Relaxed structures from a DFT study of the reaction RuO4 → RuO3* + O* (dissociative adsorption) on bare Ru(0001)

They can include metastable forms and reference structures, such as a clean host or a free molecule. Learned potentials proposed many of the starting structures, and made any amorphous part.

A slab (O4Ru65), relaxed in r2SCAN+rVV10 with the first 32 atoms held:
69
Lattice="10.788 0 0 -5.394 9.3427 0 0 0 25" pbc="T T F"
Ru 0 1.557 6
Ru 2.697 1.557 6
Ru 5.394 1.557 6
Ru 8.091 1.557 6
Ru -1.348 3.893 6
Ru 1.349 3.893 6
Ru 4.046 3.893 6
Ru 6.743 3.893 6
Ru -2.697 6.229 6
Ru 0 6.229 6
Ru 2.697 6.229 6
Ru 5.394 6.229 6
Ru -4.045 8.564 6
Ru -1.348 8.564 6
Ru 1.349 8.564 6
Ru 4.046 8.564 6
Ru 1.349 0.779 8.126
Ru 4.045 0.779 8.126
Ru 6.743 0.779 8.126
Ru 9.44 0.779 8.126
Ru 0 3.114 8.126
Ru 2.697 3.114 8.126
Ru 5.394 3.114 8.126
Ru 8.091 3.114 8.126
Ru -1.348 5.45 8.126
Ru 1.349 5.45 8.126
Ru 4.046 5.45 8.126
Ru 6.743 5.45 8.126
Ru -2.697 7.786 8.126
Ru 0 7.786 8.126
Ru 2.697 7.786 8.126
Ru 5.394 7.786 8.126
Ru -1.373 3.882 10.228
Ru 1.347 3.875 10.24
Ru -0.019 6.24 10.241
Ru 2.721 6.244 10.203
Ru 5.388 6.233 10.248
Ru 4.044 8.561 10.249
Ru -0.007 1.56 10.251
Ru 2.7 1.571 10.263
Ru 5.387 1.556 10.254
Ru 8.079 1.57 10.27
Ru 4.039 3.885 10.256
Ru 6.745 3.88 10.27
Ru -2.701 6.225 10.25
Ru -4.053 8.562 10.271
Ru -1.338 8.565 10.264
Ru 1.337 8.566 10.255
Ru 9.415 0.73 12.292
Ru 1.327 0.759 12.292
Ru 4.047 0.785 12.309
Ru 6.727 0.776 12.304
Ru 5.381 3.107 12.304
Ru 1.404 5.487 12.263
Ru 4.055 5.457 12.288
Ru 6.685 5.459 12.292
Ru -2.729 7.783 12.293
Ru 2.705 7.795 12.288
Ru 5.369 7.774 12.3
Ru 0.048 3.03 12.388
Ru 2.664 3.104 12.404
Ru 8.06 3.099 12.362
Ru -1.401 5.538 12.388
Ru -0.029 7.77 12.404
O -1.253 3.951 13.682
O 1.326 3.156 13.962
O -0.654 6.586 13.959
Ru 0.494 4.96 14.426
O 1.367 5.468 15.751

A slab (O4Ru65), relaxed in r2SCAN+rVV10 with the first 32 atoms held:
69
Lattice="10.788 0 0 -5.394 9.3427 0 0 0 25" pbc="T T F"
Ru 0 1.557 6
Ru 2.697 1.557 6
Ru 5.394 1.557 6
Ru 8.091 1.557 6
Ru -1.348 3.893 6
Ru 1.349 3.893 6
Ru 4.046 3.893 6
Ru 6.743 3.893 6
Ru -2.697 6.229 6
Ru 0 6.229 6
Ru 2.697 6.229 6
Ru 5.394 6.229 6
Ru -4.045 8.564 6
Ru -1.348 8.564 6
Ru 1.349 8.564 6
Ru 4.046 8.564 6
Ru 1.349 0.779 8.126
Ru 4.045 0.779 8.126
Ru 6.743 0.779 8.126
Ru 9.44 0.779 8.126
Ru 0 3.114 8.126
Ru 2.697 3.114 8.126
Ru 5.394 3.114 8.126
Ru 8.091 3.114 8.126
Ru -1.348 5.45 8.126
Ru 1.349 5.45 8.126
Ru 4.046 5.45 8.126
Ru 6.743 5.45 8.126
Ru -2.697 7.786 8.126
Ru 0 7.786 8.126
Ru 2.697 7.786 8.126
Ru 5.394 7.786 8.126
Ru 2.694 1.542 10.224
Ru -1.352 3.889 10.225
Ru 4.053 3.897 10.23
Ru 5.383 6.239 10.235
Ru 1.341 8.567 10.249
Ru -0.009 1.58 10.266
Ru 5.384 1.567 10.255
Ru 8.082 1.57 10.266
Ru 1.342 3.88 10.266
Ru 6.742 3.884 10.276
Ru -2.699 6.227 10.267
Ru -0.024 6.228 10.26
Ru 2.699 6.23 10.255
Ru -4.058 8.568 10.262
Ru -1.353 8.567 10.255
Ru 4.037 8.552 10.257
Ru 9.433 0.729 12.297
Ru 1.325 0.758 12.29
Ru 4.054 0.77 12.293
Ru 6.745 0.804 12.306
Ru 5.415 3.105 12.318
Ru 4.039 5.434 12.336
Ru 1.341 5.549 12.325
Ru 6.674 5.478 12.294
Ru -2.7 7.764 12.302
Ru -0.055 7.798 12.298
Ru 2.702 7.829 12.298
Ru 5.367 7.773 12.294
Ru 2.675 3.027 12.373
Ru 0.073 3.081 12.431
Ru 8.009 3.075 12.373
Ru -1.382 5.556 12.363
O -1.417 3.93 13.487
O 1.587 2.96 14.007
O 1.429 5.642 14.256
Ru 2.826 4.447 14.463
O 3.982 4.453 15.662

A slab (O4Ru65), relaxed in r2SCAN+rVV10 with the first 32 atoms held:
69
Lattice="10.788 0 0 -5.394 9.3427 0 0 0 25" pbc="T T F"
Ru 0 1.557 6
Ru 2.697 1.557 6
Ru 5.394 1.557 6
Ru 8.091 1.557 6
Ru -1.348 3.893 6
Ru 1.348 3.893 6
Ru 4.045 3.893 6
Ru 6.743 3.893 6
Ru -2.697 6.228 6
Ru 0 6.228 6
Ru 2.697 6.228 6
Ru 5.394 6.228 6
Ru -4.045 8.564 6
Ru -1.348 8.564 6
Ru 1.348 8.564 6
Ru 4.045 8.564 6
Ru 1.348 0.779 8.126
Ru 4.045 0.779 8.126
Ru 6.743 0.779 8.126
Ru 9.44 0.779 8.126
Ru 0 3.114 8.126
Ru 2.697 3.114 8.126
Ru 5.394 3.114 8.126
Ru 8.091 3.114 8.126
Ru -1.348 5.45 8.126
Ru 1.348 5.45 8.126
Ru 4.045 5.45 8.126
Ru 6.743 5.45 8.126
Ru -2.697 7.786 8.126
Ru 0 7.786 8.126
Ru 2.697 7.786 8.126
Ru 5.394 7.786 8.126
Ru -1.351 3.86 10.237
Ru -2.729 6.247 10.236
Ru 0.028 6.247 10.237
Ru -0.002 1.558 10.263
Ru 2.689 1.556 10.253
Ru 5.397 1.555 10.253
Ru 8.09 1.557 10.264
Ru 1.348 3.893 10.253
Ru 4.043 3.9 10.252
Ru 6.738 3.893 10.253
Ru 2.696 6.23 10.263
Ru 5.39 6.23 10.263
Ru -4.049 8.567 10.263
Ru -1.351 8.568 10.253
Ru 1.348 8.565 10.264
Ru 4.043 8.566 10.254
Ru -1.354 5.453 12.227
Ru 1.345 0.781 12.303
Ru 4.042 0.823 12.298
Ru 6.741 0.78 12.303
Ru 9.437 0.756 12.306
Ru 0.036 3.127 12.349
Ru 2.729 3.096 12.298
Ru 5.354 3.095 12.298
Ru 8.05 3.127 12.348
Ru 1.355 5.413 12.349
Ru 6.732 5.414 12.348
Ru 4.042 5.452 12.303
Ru -2.671 7.813 12.348
Ru -0.031 7.815 12.348
Ru 2.716 7.799 12.306
Ru 5.373 7.798 12.306
O 0.023 4.659 13.833
O 8.063 4.661 13.833
O -1.353 7.037 13.833
Ru -1.35 5.451 15.006
O -1.344 5.45 16.653

A slab (O4Ru65), relaxed in r2SCAN+rVV10 with the first 32 atoms held:
69
Lattice="10.788 0 0 -5.394 9.3427 0 0 0 25" pbc="T T F"
Ru 0 1.557 6
Ru 2.697 1.557 6
Ru 5.394 1.557 6
Ru 8.091 1.557 6
Ru -1.348 3.893 6
Ru 1.349 3.893 6
Ru 4.046 3.893 6
Ru 6.743 3.893 6
Ru -2.697 6.229 6
Ru 0 6.229 6
Ru 2.697 6.229 6
Ru 5.394 6.229 6
Ru -4.045 8.564 6
Ru -1.348 8.564 6
Ru 1.349 8.564 6
Ru 4.046 8.564 6
Ru 1.349 0.779 8.126
Ru 4.045 0.779 8.126
Ru 6.743 0.779 8.126
Ru 9.44 0.779 8.126
Ru 0 3.114 8.126
Ru 2.697 3.114 8.126
Ru 5.394 3.114 8.126
Ru 8.091 3.114 8.126
Ru -1.348 5.45 8.126
Ru 1.349 5.45 8.126
Ru 4.046 5.45 8.126
Ru 6.743 5.45 8.126
Ru -2.697 7.786 8.126
Ru 0 7.786 8.126
Ru 2.697 7.786 8.126
Ru 5.394 7.786 8.126
Ru -0.001 1.552 10.244
Ru 2.695 1.55 10.242
Ru 5.396 1.56 10.24
Ru 4.043 3.897 10.246
Ru 6.738 3.886 10.249
Ru 0 6.222 10.227
Ru 2.689 6.225 10.243
Ru 5.406 6.231 10.241
Ru 4.051 8.566 10.248
Ru 8.087 1.56 10.253
Ru -1.355 3.904 10.274
Ru 1.345 3.911 10.263
Ru -2.684 6.222 10.272
Ru -4.061 8.575 10.258
Ru -1.34 8.558 10.273
Ru 1.34 8.563 10.279
Ru 4.056 0.728 12.3
Ru 1.332 0.757 12.288
Ru 6.717 0.79 12.305
Ru 9.426 0.789 12.298
Ru -0.026 3.061 12.29
Ru 2.643 3.051 12.339
Ru 5.416 3.111 12.332
Ru 8.09 3.133 12.312
Ru 6.774 5.454 12.305
Ru -2.751 7.812 12.294
Ru 2.734 7.843 12.292
Ru 5.4 7.792 12.295
Ru -1.418 5.409 12.374
Ru 1.441 5.409 12.414
Ru 4.05 5.514 12.367
Ru 0.001 7.879 12.368
O -0.035 6.259 13.484
O 2.965 5.544 14.018
O 2.821 2.829 14.258
Ru 4.182 4.074 14.453
O 5.323 4.072 15.668

A slab (O4Ru65), relaxed in r2SCAN+rVV10 with the first 32 atoms held:
69
Lattice="10.788 0 0 -5.394 9.3427 0 0 0 25" pbc="T T F"
Ru 0 1.557 6
Ru 2.697 1.557 6
Ru 5.394 1.557 6
Ru 8.091 1.557 6
Ru -1.348 3.893 6
Ru 1.349 3.893 6
Ru 4.046 3.893 6
Ru 6.743 3.893 6
Ru -2.697 6.229 6
Ru 0 6.229 6
Ru 2.697 6.229 6
Ru 5.394 6.229 6
Ru -4.045 8.564 6
Ru -1.348 8.564 6
Ru 1.349 8.564 6
Ru 4.046 8.564 6
Ru 1.349 0.779 8.126
Ru 4.045 0.779 8.126
Ru 6.743 0.779 8.126
Ru 9.44 0.779 8.126
Ru 0 3.114 8.126
Ru 2.697 3.114 8.126
Ru 5.394 3.114 8.126
Ru 8.091 3.114 8.126
Ru -1.348 5.45 8.126
Ru 1.349 5.45 8.126
Ru 4.046 5.45 8.126
Ru 6.743 5.45 8.126
Ru -2.697 7.786 8.126
Ru 0 7.786 8.126
Ru 2.697 7.786 8.126
Ru 5.394 7.786 8.126
Ru 1.347 3.882 10.199
Ru -1.363 8.575 10.199
Ru -0.016 1.568 10.264
Ru 2.713 1.569 10.28
Ru 5.385 1.56 10.257
Ru 8.099 1.565 10.252
Ru -1.346 3.888 10.271
Ru 4.041 3.889 10.257
Ru 6.741 3.896 10.253
Ru -2.703 6.238 10.27
Ru 0.01 6.236 10.29
Ru 2.688 6.23 10.26
Ru 5.403 6.235 10.252
Ru -4.049 8.549 10.264
Ru 1.342 8.561 10.26
Ru 4.04 8.565 10.255
Ru 1.306 0.757 12.282
Ru 6.782 0.811 12.294
Ru 9.439 0.79 12.302
Ru 5.354 3.098 12.307
Ru 8.094 3.096 12.301
Ru 4.089 5.476 12.294
Ru 6.725 5.468 12.302
Ru 2.674 7.778 12.315
Ru 5.4 7.784 12.302
Ru 4.041 0.874 12.36
Ru -0.089 3.046 12.352
Ru 2.772 3.068 12.358
Ru -1.388 5.431 12.378
Ru 1.388 5.493 12.39
Ru -2.803 7.749 12.352
Ru 0.053 7.803 12.388
O 1.344 3.796 13.489
O -1.437 8.616 13.489
O -1.157 5.563 14.363
Ru 0.395 6.461 14.468
O 1.437 7.066 15.618

A slab (O4Ru65), relaxed in r2SCAN+rVV10 with the first 32 atoms held:
69
Lattice="10.788 0 0 -5.394 9.3427 0 0 0 25" pbc="T T F"
Ru 0 1.557 6
Ru 2.697 1.557 6
Ru 5.394 1.557 6
Ru 8.091 1.557 6
Ru -1.348 3.893 6
Ru 1.349 3.893 6
Ru 4.046 3.893 6
Ru 6.743 3.893 6
Ru -2.697 6.229 6
Ru 0 6.229 6
Ru 2.697 6.229 6
Ru 5.394 6.229 6
Ru -4.045 8.564 6
Ru -1.348 8.564 6
Ru 1.349 8.564 6
Ru 4.046 8.564 6
Ru 1.349 0.779 8.126
Ru 4.045 0.779 8.126
Ru 6.743 0.779 8.126
Ru 9.44 0.779 8.126
Ru 0 3.114 8.126
Ru 2.697 3.114 8.126
Ru 5.394 3.114 8.126
Ru 8.091 3.114 8.126
Ru -1.348 5.45 8.126
Ru 1.349 5.45 8.126
Ru 4.046 5.45 8.126
Ru 6.743 5.45 8.126
Ru -2.697 7.786 8.126
Ru 0 7.786 8.126
Ru 2.697 7.786 8.126
Ru 5.394 7.786 8.126
Ru 2.699 1.544 10.23
Ru 1.335 3.904 10.247
Ru -0.001 6.229 10.225
Ru 2.681 6.234 10.247
Ru 5.407 6.234 10.23
Ru -0.008 1.559 10.257
Ru 5.389 1.567 10.256
Ru 8.088 1.559 10.251
Ru -1.347 3.894 10.283
Ru 4.055 3.888 10.261
Ru 6.731 3.892 10.256
Ru -2.698 6.218 10.264
Ru -4.057 8.571 10.252
Ru -1.34 8.57 10.264
Ru 1.349 8.562 10.283
Ru 4.04 8.57 10.257
Ru 1.35 0.755 12.284
Ru 4.051 0.768 12.301
Ru 6.735 0.758 12.304
Ru 9.416 0.792 12.298
Ru 2.71 3.047 12.347
Ru -0.036 3.06 12.349
Ru 5.361 3.133 12.339
Ru 8.105 3.131 12.304
Ru 4.112 5.471 12.345
Ru 6.755 5.45 12.301
Ru -2.742 7.812 12.29
Ru 5.416 7.796 12.283
Ru -1.444 5.425 12.365
Ru 1.348 5.449 12.426
Ru 2.726 7.845 12.351
Ru -0.027 7.881 12.365
O -0.144 6.311 13.534
O 1.508 3.814 13.761
O 2.845 6.135 13.756
Ru 3.411 4.261 14.445
O 4.338 3.726 15.702

A slab (O4Ru65), relaxed in r2SCAN+rVV10 with the first 32 atoms held:
69
Lattice="10.788 0 0 -5.394 9.3427 0 0 0 25" pbc="T T F"
Ru 0 1.557 6
Ru 2.697 1.557 6
Ru 5.394 1.557 6
Ru 8.091 1.557 6
Ru -1.348 3.893 6
Ru 1.348 3.893 6
Ru 4.045 3.893 6
Ru 6.743 3.893 6
Ru -2.697 6.228 6
Ru 0 6.228 6
Ru 2.697 6.228 6
Ru 5.394 6.228 6
Ru -4.045 8.564 6
Ru -1.348 8.564 6
Ru 1.348 8.564 6
Ru 4.045 8.564 6
Ru 1.348 0.779 8.126
Ru 4.045 0.779 8.126
Ru 6.743 0.779 8.126
Ru 9.44 0.779 8.126
Ru 0 3.114 8.126
Ru 2.697 3.114 8.126
Ru 5.394 3.114 8.126
Ru 8.091 3.114 8.126
Ru -1.348 5.45 8.126
Ru 1.348 5.45 8.126
Ru 4.045 5.45 8.126
Ru 6.743 5.45 8.126
Ru -2.697 7.786 8.126
Ru 0 7.786 8.126
Ru 2.697 7.786 8.126
Ru 5.394 7.786 8.126
Ru -1.351 3.875 10.23
Ru 1.345 3.881 10.235
Ru 2.709 6.243 10.226
Ru 5.393 6.235 10.243
Ru -1.348 8.56 10.22
Ru -0.01 1.569 10.251
Ru 2.711 1.571 10.284
Ru 5.379 1.559 10.259
Ru 8.095 1.576 10.258
Ru 4.036 3.888 10.26
Ru 6.744 3.89 10.264
Ru -2.71 6.252 10.254
Ru 0.008 6.251 10.293
Ru -4.04 8.558 10.26
Ru 1.333 8.553 10.267
Ru 4.033 8.568 10.253
Ru 1.286 0.782 12.282
Ru 6.783 0.812 12.287
Ru 9.437 0.757 12.293
Ru 5.365 3.093 12.303
Ru 8.06 3.091 12.344
Ru -1.403 5.454 12.347
Ru 4.072 5.475 12.281
Ru 6.716 5.492 12.294
Ru 2.673 7.794 12.302
Ru 5.41 7.795 12.3
Ru 4.037 0.882 12.373
Ru -0.039 3.057 12.395
Ru 2.765 3.074 12.378
Ru 1.405 5.53 12.354
Ru -2.79 7.742 12.361
Ru 0.061 7.733 12.415
O -1.384 8.617 13.481
O 1.346 3.966 13.67
O -1.297 4.014 13.78
Ru 0.028 5.42 14.444
O 0.039 6.46 15.727
